Relaxed structures from a DFT study of O on C's site at the 90° Shockley partial in C (Fd-3m)

They can include metastable forms and reference structures, such as a clean host or a free molecule. Learned potentials proposed many of the starting structures, and made any amorphous part.

The defect in the dipole's cell (C575O, charge -1, net moment 1 μB), relaxed in r2SCAN:
576
Lattice="12.3639 -12.4029 0.0097 13.8274 12.4029 -0.0127 0 0 10.0687" pbc="T T T"
C 12.924 -10.569 0.022
C 14.336 -10.037 0.02
C 9.908 -8.529 0.02
C 14.277 -8.494 0.014
C 11.36 -7.995 0.017
C 15.7 -7.962 0.008
C 6.919 -6.472 0.017
C 11.338 -6.442 0.012
C 15.686 -6.437 0.005
C 8.393 -5.933 0.008
C 12.797 -5.926 0.01
C 12.818 -4.38 0.007
C 5.402 -3.852 0.007
C 14.285 -3.873 0.003
C 9.896 -3.844 0.007
C 22.807 -2.392 0.012
C 9.959 -2.289 0.008
C 14.356 -2.329 0.001
C 2.359 -1.815 0.02
C 11.477 -1.79 0.006
C 2.197 -0.247 0.037
C 11.63 -0.244 0.016
C 22.575 0.196 0.02
C 0.709 0.265 0.023
C 4.982 0.317 0.049
C 13.118 0.26 0.002
C 13.256 1.806 0.004
C 22.358 1.753 0.026
C 4.835 1.893 0.008
C 8.999 1.932 0.016
C 19.268 2.178 0.045
C 14.748 2.311 0.002
C 23.802 2.323 0.014
C 10.431 2.38 0.005
C 19.275 3.788 0.022
C 10.486 3.906 0.002
C 14.819 3.857 0.003
C 20.758 4.335 0.015
C 11.933 4.399 0.002
C 16.306 4.359 0.005
C 11.953 5.932 0.002
C 16.32 5.918 0.004
C 9.076 6.449 0.005
C 13.399 6.444 0.001
C 17.791 6.437 0.007
C 9.067 7.965 0.012
C 13.38 7.986 0.001
C 17.768 8.006 0.002
C 10.491 8.484 0.001
C 14.82 8.507 0.002
C 14.755 10.054 0.003
C 11.842 10.556 -0.002
C 8.776 0.449 0.173
C 7.274 0.459 0.843
C 6.947 1.946 1.138
C 17.841 -6.435 1.25
C 7.662 -3.817 1.236
C 7.674 -2.234 1.205
C 9.263 -1.74 1.25
C 15.299 0.238 1.24
C 8.328 2.478 1.246
C 5.482 4.462 1.228
C 10.752 -10.586 1.28
C 12.176 -10.051 1.279
C 12.108 -8.505 1.275
C 16.425 -8.468 1.261
C 9.149 -8.029 1.278
C 13.544 -7.981 1.272
C 9.129 -6.453 1.27
C 13.524 -6.44 1.268
C 6.18 -5.945 1.274
C 10.602 -5.927 1.271
C 14.97 -5.925 1.264
C 19.284 -5.946 1.258
C 6.17 -4.351 1.262
C 10.618 -4.366 1.268
C 14.991 -4.391 1.261
C 19.286 -4.442 1.263
C 12.102 -3.86 1.267
C 16.443 -3.893 1.257
C 20.705 -3.917 1.284
C 16.509 -2.355 1.254
C 20.691 -2.375 1.31
C 3.13 -2.322 1.278
C 12.171 -2.314 1.266
C 17.965 -1.883 1.256
C 22.097 -1.867 1.281
C 4.59 -1.762 1.286
C 13.662 -1.808 1.26
C 22.009 -0.378 1.28
C 13.8 -0.263 1.254
C 18.146 -0.325 1.253
C 4.438 -0.199 1.346
C 9.517 -0.189 1.311
C 24.744 0.25 1.265
C 2.894 0.293 1.308
C 10.974 0.284 1.281
C 11.103 1.834 1.267
C 15.452 1.781 1.254
C 2.714 1.856 1.272
C 21.546 2.209 1.289
C 12.567 2.331 1.263
C 16.984 2.268 1.259
C 4.102 2.404 1.26
C 17.036 3.828 1.262
C 21.498 3.809 1.275
C 12.637 3.874 1.261
C 8.347 3.964 1.254
C 18.534 4.327 1.278
C 9.784 4.433 1.258
C 14.104 4.38 1.26
C 9.797 5.947 1.261
C 14.125 5.926 1.26
C 18.535 5.916 1.266
C 11.234 6.45 1.259
C 15.587 6.44 1.261
C 11.218 7.978 1.26
C 15.565 7.994 1.26
C 12.645 8.5 1.259
C 17.021 8.525 1.261
C 12.585 10.042 1.258
C 14 10.57 1.259
C 13.856 12.141 1.261
C 19.928 1.657 1.363
C 19.535 0.22 1.687
C 7.372 -0.158 2.317
C 6.207 2.472 2.434
C 12.929 -10.567 2.538
C 14.339 -10.034 2.538
C 9.913 -8.526 2.536
C 14.278 -8.493 2.53
C 11.363 -7.993 2.533
C 15.701 -7.967 2.524
C 6.92 -6.468 2.533
C 11.34 -6.441 2.529
C 15.687 -6.441 2.521
C 8.392 -5.926 2.525
C 12.798 -5.925 2.526
C 17.123 -5.936 2.513
C 12.818 -4.381 2.524
C 17.137 -4.424 2.516
C 8.396 -4.341 2.514
C 18.575 -3.953 2.519
C 14.283 -3.873 2.52
C 5.433 -3.822 2.526
C 9.891 -3.837 2.527
C 18.594 -2.466 2.53
C 22.818 -2.393 2.529
C 9.943 -2.278 2.53
C 14.353 -2.332 2.516
C 5.391 -2.222 2.518
C 2.353 -1.817 2.533
C 11.47 -1.786 2.53
C 15.817 -1.836 2.511
C 7.021 -1.699 2.452
C 15.943 -0.288 2.503
C 24.09 -0.277 2.535
C 2.192 -0.245 2.543
C 11.622 -0.242 2.544
C 17.402 0.177 2.485
C 22.594 0.203 2.499
C 0.717 0.265 2.53
C 13.118 0.262 2.527
C 17.66 1.735 2.542
C 13.257 1.807 2.521
C 22.367 1.763 2.525
C 4.81 1.943 2.526
C 8.967 1.881 2.514
C 14.749 2.311 2.516
C 23.81 2.327 2.525
C 10.417 2.357 2.521
C 10.478 3.896 2.517
C 14.82 3.858 2.517
C 6.203 3.969 2.469
C 20.76 4.346 2.533
C 11.93 4.393 2.518
C 16.307 4.362 2.519
C 7.633 4.46 2.504
C 11.951 5.928 2.517
C 16.322 5.923 2.518
C 7.638 5.962 2.511
C 13.398 6.441 2.517
C 17.797 6.445 2.522
C 9.077 6.455 2.516
C 9.07 7.971 2.524
C 13.38 7.984 2.517
C 17.779 8.023 2.517
C 10.496 8.484 2.52
C 14.818 8.505 2.518
C 14.753 10.052 2.517
C 11.852 10.557 2.52
C 19.964 -1.914 2.634
C 8.823 0.319 2.552
C 19.261 2.236 2.59
C 19.268 3.815 2.559
C 5.031 0.446 2.7
C 19.635 -0.425 2.999
C 6.522 0.454 3.376
C 18.115 -0.448 3.649
C 6.851 1.934 3.669
C 5.485 4.457 3.749
C 10.756 -10.587 3.798
C 12.179 -10.051 3.797
C 12.109 -8.505 3.793
C 16.424 -8.463 3.787
C 9.162 -8.009 3.794
C 13.544 -7.982 3.789
C 9.137 -6.444 3.787
C 13.523 -6.442 3.785
C 17.844 -6.436 3.769
C 6.179 -5.943 3.79
C 10.606 -5.922 3.787
C 14.967 -5.928 3.781
C 19.285 -5.945 3.779
C 6.17 -4.353 3.783
C 10.62 -4.366 3.784
C 14.986 -4.398 3.779
C 19.291 -4.442 3.784
C 12.103 -3.86 3.782
C 16.432 -3.904 3.775
C 20.724 -3.947 3.802
C 7.658 -3.817 3.772
C 16.483 -2.382 3.774
C 20.716 -2.441 3.83
C 3.121 -2.331 3.785
C 12.174 -2.315 3.782
C 7.666 -2.231 3.753
C 17.913 -1.931 3.765
C 22.096 -1.887 3.781
C 4.559 -1.764 3.782
C 13.662 -1.808 3.777
C 9.224 -1.74 3.809
C 13.798 -0.261 3.779
C 21.977 -0.312 3.759
C 4.29 -0.192 3.843
C 15.28 0.241 3.766
C 24.774 0.248 3.783
C 2.845 0.286 3.812
C 10.924 0.29 3.816
C 11.093 1.834 3.785
C 15.438 1.788 3.777
C 2.71 1.859 3.79
C 12.565 2.329 3.779
C 16.958 2.287 3.777
C 21.598 2.293 3.803
C 4.102 2.42 3.787
C 8.292 2.397 3.756
C 17.025 3.841 3.781
C 21.53 3.847 3.79
C 8.33 3.927 3.762
C 12.636 3.873 3.777
C 18.525 4.349 3.795
C 9.775 4.414 3.772
C 14.103 4.379 3.776
C 9.792 5.936 3.773
C 14.125 5.925 3.776
C 18.531 5.925 3.785
C 11.234 6.439 3.774
C 15.585 6.438 3.777
C 11.222 7.965 3.773
C 15.564 7.991 3.776
C 12.649 8.494 3.775
C 17.016 8.521 3.776
C 12.593 10.036 3.774
C 14.009 10.568 3.778
C 13.878 12.141 3.782
C 9.37 -0.193 3.857
C 20.141 1.731 3.867
C 20.518 0.184 4.004
C 6.43 -0.178 4.831
C 14.279 -8.492 5.049
C 15.701 -7.96 5.043
C 11.339 -6.441 5.047
C 15.688 -6.435 5.039
C 8.394 -5.929 5.042
C 12.797 -5.925 5.044
C 17.128 -5.929 5.031
C 8.4 -4.351 5.031
C 12.817 -4.38 5.042
C 17.144 -4.411 5.033
C 5.401 -3.85 5.042
C 14.282 -3.873 5.037
C 18.591 -3.926 5.041
C 9.896 -3.843 5.041
C 18.626 -2.399 5.046
C 22.827 -2.418 5.034
C 5.343 -2.294 5.031
C 9.959 -2.288 5.043
C 14.349 -2.33 5.035
C 11.476 -1.789 5.04
C 15.816 -1.835 5.026
C 6.797 -1.725 4.964
C 15.975 -0.289 5.001
C 24.1 -0.287 5.031
C 11.628 -0.243 5.05
C 17.512 0.188 4.956
C 22.65 0.187 5.003
C 13.112 0.261 5.036
C 17.686 1.738 5.008
C 13.253 1.807 5.038
C 4.835 1.893 5.042
C 8.999 1.931 5.05
C 14.742 2.314 5.035
C 10.431 2.38 5.038
C 6.209 2.451 4.966
C 10.486 3.906 5.034
C 14.816 3.859 5.037
C 6.199 3.957 4.998
C 20.757 4.348 5.046
C 7.632 4.446 5.018
C 11.933 4.398 5.035
C 16.302 4.364 5.038
C 7.638 5.949 5.023
C 11.955 5.93 5.034
C 16.318 5.921 5.038
C 9.08 6.439 5.034
C 13.401 6.442 5.035
C 17.789 6.441 5.041
C 9.076 7.947 5.042
C 13.383 7.983 5.035
C 17.768 8.007 5.037
C 10.502 8.465 5.028
C 14.822 8.505 5.036
C 14.759 10.051 5.038
C 11.858 10.543 5.03
C 12.93 -10.568 5.059
C 14.339 -10.036 5.057
C 9.913 -8.525 5.054
C 11.363 -7.993 5.052
C 6.919 -6.466 5.051
C 20.074 -1.935 5.123
C 2.362 -1.815 5.056
C 2.203 -0.247 5.077
C 0.721 0.264 5.064
C 4.982 0.317 5.083
C 22.378 1.76 5.054
C 19.259 2.232 5.066
C 23.815 2.328 5.05
C 19.265 3.814 5.052
C 8.777 0.448 5.207
C 20.406 -0.452 5.412
C 7.275 0.458 5.877
C 21.902 -0.448 6.138
C 7.674 -2.234 6.24
C 18.072 -0.322 6.237
C 6.948 1.945 6.172
C 10.753 -10.589 6.315
C 12.178 -10.053 6.315
C 12.108 -8.506 6.31
C 16.425 -8.47 6.295
C 9.148 -8.03 6.311
C 13.544 -7.982 6.307
C 9.128 -6.453 6.305
C 13.524 -6.441 6.302
C 17.841 -6.44 6.283
C 19.284 -5.958 6.29
C 6.179 -5.943 6.309
C 10.601 -5.928 6.306
C 14.969 -5.926 6.298
C 19.289 -4.46 6.296
C 6.169 -4.351 6.298
C 10.616 -4.367 6.303
C 14.988 -4.392 6.295
C 20.722 -3.975 6.326
C 12.1 -3.861 6.301
C 16.439 -3.895 6.29
C 7.661 -3.816 6.271
C 16.496 -2.359 6.284
C 3.131 -2.323 6.314
C 12.169 -2.314 6.301
C 17.943 -1.885 6.283
C 22.117 -1.945 6.292
C 4.591 -1.763 6.321
C 13.657 -1.808 6.294
C 9.263 -1.74 6.284
C 13.792 -0.262 6.289
C 9.517 -0.189 6.346
C 15.284 0.241 6.272
C 24.746 0.243 6.297
C 2.897 0.292 6.345
C 10.973 0.284 6.317
C 11.102 1.834 6.302
C 15.444 1.784 6.287
C 2.715 1.855 6.308
C 21.541 2.212 6.311
C 12.566 2.331 6.299
C 16.974 2.276 6.287
C 4.102 2.403 6.295
C 8.328 2.477 6.28
C 17.03 3.833 6.295
C 21.493 3.812 6.303
C 12.637 3.874 6.296
C 8.347 3.961 6.288
C 18.528 4.335 6.311
C 9.786 4.428 6.292
C 14.103 4.38 6.296
C 5.482 4.458 6.262
C 9.8 5.937 6.294
C 14.125 5.925 6.295
C 18.533 5.92 6.302
C 11.237 6.443 6.294
C 15.586 6.44 6.296
C 11.224 7.968 6.293
C 15.566 7.993 6.296
C 12.649 8.493 6.293
C 17.021 8.525 6.297
C 12.591 10.034 6.291
C 14.004 10.566 6.295
C 13.859 12.137 6.3
C 20.718 -2.484 6.351
C 4.439 -0.2 6.382
C 19.53 0.151 6.428
C 19.895 1.692 6.357
C 7.372 -0.158 7.352
C 17.121 -5.94 7.546
C 17.132 -4.431 7.547
C 8.394 -4.343 7.549
C 18.57 -3.968 7.544
C 18.586 -2.485 7.542
C 15.811 -1.835 7.542
C 7.021 -1.699 7.487
C 15.939 -0.285 7.53
C 24.04 -0.293 7.53
C 17.397 0.184 7.492
C 22.509 0.191 7.5
C 22.341 1.752 7.549
C 8.967 1.88 7.55
C 6.207 2.47 7.469
C 6.203 3.966 7.504
C 7.632 4.455 7.538
C 7.638 5.953 7.546
C 11.849 10.547 7.547
C 12.927 -10.569 7.573
C 14.338 -10.036 7.573
C 9.905 -8.533 7.568
C 14.277 -8.495 7.565
C 11.359 -7.998 7.567
C 15.7 -7.969 7.559
C 6.917 -6.472 7.567
C 11.337 -6.445 7.563
C 15.685 -6.443 7.555
C 8.39 -5.929 7.56
C 12.796 -5.927 7.561
C 12.817 -4.382 7.558
C 14.281 -3.874 7.554
C 5.433 -3.822 7.562
C 9.89 -3.838 7.562
C 22.823 -2.405 7.56
C 9.943 -2.278 7.565
C 14.349 -2.332 7.55
C 5.391 -2.222 7.553
C 19.974 -1.966 7.609
C 2.352 -1.818 7.568
C 11.47 -1.786 7.566
C 2.191 -0.247 7.579
C 11.622 -0.242 7.58
C 0.713 0.263 7.566
C 8.823 0.319 7.587
C 13.119 0.262 7.565
C 17.654 1.733 7.565
C 13.258 1.807 7.557
C 4.81 1.942 7.561
C 19.245 2.217 7.611
C 14.75 2.311 7.553
C 23.799 2.317 7.555
C 10.417 2.357 7.557
C 19.262 3.802 7.587
C 10.478 3.895 7.553
C 14.82 3.858 7.554
C 20.754 4.337 7.566
C 11.93 4.392 7.554
C 16.306 4.361 7.555
C 11.952 5.927 7.554
C 16.322 5.922 7.555
C 9.082 6.436 7.555
C 13.399 6.44 7.554
C 17.797 6.444 7.558
C 9.078 7.937 7.562
C 13.38 7.982 7.553
C 17.779 8.022 7.554
C 10.499 8.47 7.555
C 14.818 8.504 7.554
C 14.752 10.05 7.554
C 5.032 0.445 7.735
C 19.667 -0.476 7.794
C 6.522 0.454 8.411
C 18.137 -0.447 8.618
C 6.851 1.934 8.704
C 10.739 -10.592 8.828
C 12.17 -10.056 8.829
C 12.104 -8.509 8.826
C 16.423 -8.465 8.822
C 9.154 -8.02 8.828
C 13.541 -7.985 8.823
C 9.133 -6.45 8.82
C 13.522 -6.443 8.819
C 17.841 -6.44 8.803
C 19.283 -5.951 8.812
C 6.179 -5.948 8.825
C 10.603 -5.926 8.821
C 14.966 -5.929 8.815
C 19.285 -4.452 8.813
C 6.169 -4.355 8.817
C 10.619 -4.368 8.818
C 14.986 -4.398 8.812
C 20.722 -3.965 8.825
C 12.103 -3.861 8.817
C 16.431 -3.905 8.806
C 7.657 -3.818 8.807
C 20.709 -2.471 8.828
C 16.485 -2.378 8.799
C 3.12 -2.332 8.82
C 12.175 -2.315 8.818
C 7.666 -2.231 8.788
C 17.919 -1.933 8.776
C 22.084 -1.894 8.812
C 4.558 -1.764 8.817
C 13.665 -1.808 8.812
C 9.224 -1.741 8.844
C 13.805 -0.262 8.816
C 21.933 -0.334 8.789
C 20.481 0.099 8.831
C 15.295 0.24 8.804
C 24.727 0.246 8.805
C 2.843 0.286 8.846
C 11.094 1.834 8.821
C 15.446 1.785 8.814
C 2.709 1.858 8.824
C 12.566 2.329 8.815
C 16.967 2.277 8.814
C 21.578 2.268 8.835
C 4.101 2.418 8.822
C 8.292 2.397 8.792
C 17.029 3.833 8.817
C 21.518 3.831 8.823
C 8.33 3.926 8.798
C 12.636 3.873 8.813
C 18.528 4.333 8.832
C 9.775 4.413 8.81
C 14.104 4.378 8.813
C 5.484 4.455 8.783
C 9.792 5.933 8.814
C 14.125 5.924 8.812
C 18.533 5.917 8.821
C 11.233 6.441 8.812
C 15.586 6.437 8.813
C 11.219 7.969 8.813
C 15.564 7.991 8.811
C 12.645 8.497 8.811
C 17.016 8.52 8.811
C 12.586 10.04 8.811
C 14.002 10.569 8.811
C 13.857 12.138 8.806
C 4.289 -0.193 8.878
C 9.37 -0.194 8.892
C 10.925 0.29 8.852
C 20.117 1.682 8.874
O 20.014 -0.557 9.949
C 6.429 -0.178 9.866
C 6.797 -1.725 9.999
C 16.005 -0.293 10.04
C 17.571 0.186 10.005
C 6.208 2.452 10.001
C 6.198 3.958 10.033
C 17.125 -5.931 10.064
C 8.4 -4.353 10.065
C 17.139 -4.416 10.066
C 18.579 -3.935 10.069
C 18.606 -2.425 10.06
C 5.343 -2.294 10.065
C 20.024 -1.948 10.06
C 15.831 -1.834 10.061
C 24.066 -0.28 10.064
C 17.707 1.723 10.051
C 7.631 4.449 10.054
C 7.637 5.953 10.06
